Relaxed crystal structures

W3Os (Pm-3n), relaxed in r2SCAN:
{"group": "Pm-3n", "cell": {"a": 4.992}, "sites": [["W", "6c", 0.25, 0, 0.5], ["Os", "2a", 0, 0, 0]]}

NbW2Os (P42/mmc), relaxed in r2SCAN:
{"group": "P4_2/mmc", "cell": {"a": 5.058, "c": 4.997}, "sites": [["W", "4k", 0.2505, 0.5, 0.5], ["Nb", "2e", 0, 0, 0.25], ["Os", "2c", 0, 0.5, 0]]}

TaW2Os (P42/mmc), relaxed in r2SCAN:
{"group": "P4_2/mmc", "cell": {"a": 5.038, "c": 5.038}, "sites": [["W", "4k", 0.2497, 0.5, 0.5], ["Ta", "2e", 0, 0, 0.25], ["Os", "2c", 0, 0.5, 0]]}

W5Si2B (I4/mcm), relaxed in r2SCAN:
{"group": "I4/mcm", "cell": {"a": 9.391, "c": 4.904}, "sites": [["W", "4b", 0, 0.5, 0.25], ["W", "16k", 0.0704, 0.2124, 0], ["B", "4a", 0, 0, 0.25], ["Si", "8h", 0.1696, 0.6696, 0]]}

W6OsBe (Pm-3), relaxed in r2SCAN:
{"group": "Pm-3", "cell": {"a": 4.939}, "sites": [["W", "6f", 0.2481, 0, 0.5], ["Be", "1a", 0, 0, 0], ["Os", "1b", 0.5, 0.5, 0.5]]}

W6OsGa (Pm-3), relaxed in r2SCAN:
{"group": "Pm-3", "cell": {"a": 4.987}, "sites": [["W", "6f", 0.2491, 0, 0.5], ["Ga", "1a", 0, 0, 0], ["Os", "1b", 0.5, 0.5, 0.5]]}

W5BP2 (I4/mcm), relaxed in r2SCAN:
{"group": "I4/mcm", "cell": {"a": 9.183, "c": 5.032}, "sites": [["W", "4b", 0, 0.5, 0.25], ["W", "16k", 0.0712, 0.2099, 0], ["B", "4a", 0, 0, 0.25], ["P", "8h", 0.1676, 0.6676, 0]]}

W5Ge2B (I4/mcm), relaxed in r2SCAN:
{"group": "I4/mcm", "cell": {"a": 9.538, "c": 4.941}, "sites": [["W", "4b", 0, 0.5, 0.25], ["W", "16k", 0.0682, 0.2088, 0], ["B", "4a", 0, 0, 0.25], ["Ge", "8h", 0.1704, 0.6704, 0]]}

VW2Os (P42/mmc), relaxed in r2SCAN:
{"group": "P4_2/mmc", "cell": {"a": 4.977, "c": 4.835}, "sites": [["W", "4k", 0.2488, 0.5, 0.5], ["V", "2e", 0, 0, 0.25], ["Os", "2c", 0, 0.5, 0]]}

V3W2Os3 (P-4m2), relaxed in r2SCAN:
{"group": "P-4m2", "cell": {"a": 4.867, "c": 9.699}, "sites": [["W", "4k", 0.2512, 0.5, 0.1289], ["V", "4k", 0.252, 0.5, 0.6224], ["Os", "2g", 0, 0.5, 0.8756], ["Os", "2g", 0, 0.5, 0.3844], ["V", "1a", 0, 0, 0], ["V", "1d", 0, 0, 0.5], ["Os", "2e", 0, 0, 0.2526]]}

V3W2Os3 (Pm), relaxed in r2SCAN:
{"group": "Pm", "cell": {"a": 6.861, "b": 4.873, "c": 6.852, "beta": 90.18}, "sites": [["W", "2c", 0, 0.2484, 0], ["V", "2c", 0.5, 0.2487, 0.4999], ["V", "1a", 0.3772, 0, 0.8676], ["V", "1a", 0.8707, 0, 0.3752], ["W", "1a", 0.6226, 0, 0.126], ["W", "1a", 0.1286, 0, 0.6206], ["Os", "1a", 0.2562, 0, 0.2446], ["Os", "1a", 0.749, 0, 0.7374], ["V", "1b", 0.3762, 0.5, 0.1246], ["V", "1b", 0.8702, 0.5, 0.6185], ["Os", "1b", 0.6211, 0.5, 0.8695], ["Os", "1b", 0.1241, 0.5, 0.3728], ["Os", "1b", 0.2486, 0.5, 0.7523], ["Os", "1b", 0.7423, 0.5, 0.2579]]}

V5W2Os (Amm2), relaxed in r2SCAN:
{"group": "Amm2", "cell": {"a": 4.887, "b": 9.575, "c": 9.711}, "sites": [["V", "4c", 0.2473, 0, 0], ["V", "4d", 0, 0.126, 0.2483], ["V", "4d", 0, 0.1262, 0.7508], ["V", "4d", 0, 0.2445, 0.0001], ["V", "4e", 0.5, 0.2472, 0.1239], ["W", "4c", 0.2483, 0, 0.5003], ["W", "4e", 0.5, 0.2476, 0.8744], ["Os", "2b", 0.5, 0, 0.244], ["Os", "2b", 0.5, 0, 0.7503]]}

V5W5Os6 (P1), no spin, relaxed in r2SCAN:
{"group": "P1", "cell": {"a": 6.876, "b": 4.907, "c": 6.866, "alpha": 89.97, "beta": 90.18, "gamma": 90.05}, "sites": [["W", "1a", 0, 0.2484, 0], ["W", "1a", 0.0005, 0.7509, -0.0005], ["V", "1a", 0.5001, 0.2473, 0.4998], ["W", "1a", 0.5004, 0.7496, 0.4997], ["V", "1a", 0.3768, 0.0007, 0.869], ["V", "1a", 0.8735, 0.0008, 0.3727], ["W", "1a", 0.6248, 0.0006, 0.1243], ["W", "1a", 0.1279, 0.0007, 0.6215], ["Os", "1a", 0.2553, 0.0008, 0.2418], ["Os", "1a", 0.7517, 0.0013, 0.7382], ["V", "1a", 0.3761, 0.4973, 0.1213], ["V", "1a", 0.8734, 0.4977, 0.6185], ["Os", "1a", 0.623, 0.4977, 0.8699], ["Os", "1a", 0.1246, 0.4974, 0.3717], ["Os", "1a", 0.2477, 0.4968, 0.7535], ["Os", "1a", 0.7445, 0.4973, 0.2563]]}

V5W7Os4 (P2), relaxed in PBE:
{"group": "P2", "cell": {"a": 6.945, "b": 6.937, "c": 4.961, "beta": 89.94}, "sites": [["W", "1a", 0, 0.0002, 0], ["W", "1b", 0, 0, 0.5], ["V", "1c", 0.5, 0.5, 0], ["W", "1d", 0.5, 0.4998, 0.5], ["V", "2e", 0.8746, 0.3736, 0.2485], ["V", "2e", 0.3775, 0.8706, 0.2489], ["W", "2e", 0.1269, 0.6211, 0.2493], ["W", "2e", 0.6247, 0.1233, 0.249], ["Os", "2e", 0.2477, 0.2493, 0.2479], ["Os", "2e", 0.7444, 0.7461, 0.2479]]}

V5W7Os4 (P2), relaxed in r2SCAN:
{"group": "P2", "cell": {"a": 6.911, "b": 6.902, "c": 4.933, "beta": 89.95}, "sites": [["W", "1a", 0, 0.0002, 0], ["W", "1b", 0, 0, 0.5], ["V", "1c", 0.5, 0.4999, 0], ["W", "1d", 0.5, 0.4998, 0.5], ["V", "2e", 0.8745, 0.3739, 0.2487], ["V", "2e", 0.3776, 0.871, 0.2491], ["W", "2e", 0.1267, 0.6213, 0.2495], ["W", "2e", 0.6247, 0.1234, 0.2491], ["Os", "2e", 0.2474, 0.2496, 0.2476], ["Os", "2e", 0.744, 0.7462, 0.2475]]}
